CuInPbTe3Se (P1)

CuInPbTe3Se was derived from AgInSnTe4 (I-4; itself a constructed crystal) by replacing 25% of the Te by Se in an ordered pattern, then replacing Ag by Cu, then replacing Sn by Pb.

Method
Our DFT code relaxed the cell in r2SCAN, with our DFT code's soft PAW datasets, plane waves to 500 eV, Gaussian smearing of 0.1 eV. A copy was also relaxed with PBEsol (our DFT code) and the machine-learned potential PET-OMAD-S.

Computing times, on virtual CPUs of a shared AMD EPYC server
Method | k-points | One run
r2SCAN (our DFT code) | 7×7×9 | 3 min on 4 CPUs
PBEsol (our DFT code) | 7×7×9 | 3.2 min on 2 CPUs
SCAN+rVV10 (VASP) | 7×7×9 | not given
r2SCAN+SOC (our DFT code) | 7×7×9 | 3.6 min on 8 CPUs
HSE06 (our DFT code) | 7×7×9 | 2.4 min on 16 CPUs
PET-OMAD-S | n/a | under 1 s on 1 CPU
One run is the wall time to compute the 7-atom cell from scratch, at fixed geometry with those k-points, plus any analysis of its bands, orbitals and charges, which differs between methods.

The density of states is a broadened average over interpolated bands, and can be 20% or more from the value at the Fermi level itself.

Structure
The crystal is triclinic (P1). Its primitive cell in JSON:
{"lattice_angstrom": [[-3.0151, 3.1144, 6.1337], [3.0328, -2.965, 6.0648], [3.0653, 3.0156, -6.0564]], "species": ["Cu", "In", "Pb", "Se", "Te", "Te", "Te"], "fractional": [[0.0083, 0.991, 0.9913], [0.2538, 0.7539, 0.5172], [0.4981, 0.5118, 0.0066], [0.3637, 0.9122, 0.0234], [0.0739, 0.1259, 0.4571], [0.882, 0.3416, 0.9493], [0.6702, 0.6135, 0.5552]]}

Properties
Property | Method and value
Formation energy (eV/atom) | r2SCAN gives −0.274, PBEsol gives −0.139, PET-OMAD-S gives −0.144
Volume per atom (Å³) | r2SCAN gives 32.56, PBEsol gives 30.76, PET-OMAD-S gives 30.51
Bulk modulus (GPa) | PET-OMAD-S gives 29
Density of states at E_F (states/eV per atom) | r2SCAN gives 0.18, PBEsol gives 0.29
Highest phonon at Γ (cm⁻¹) | r2SCAN gives 190, PBEsol gives 196, PET-OMAD-S gives 199

It has no band gap in r2SCAN.

Stability
At 0 K, r2SCAN finds no imaginary vibration at the zone centre.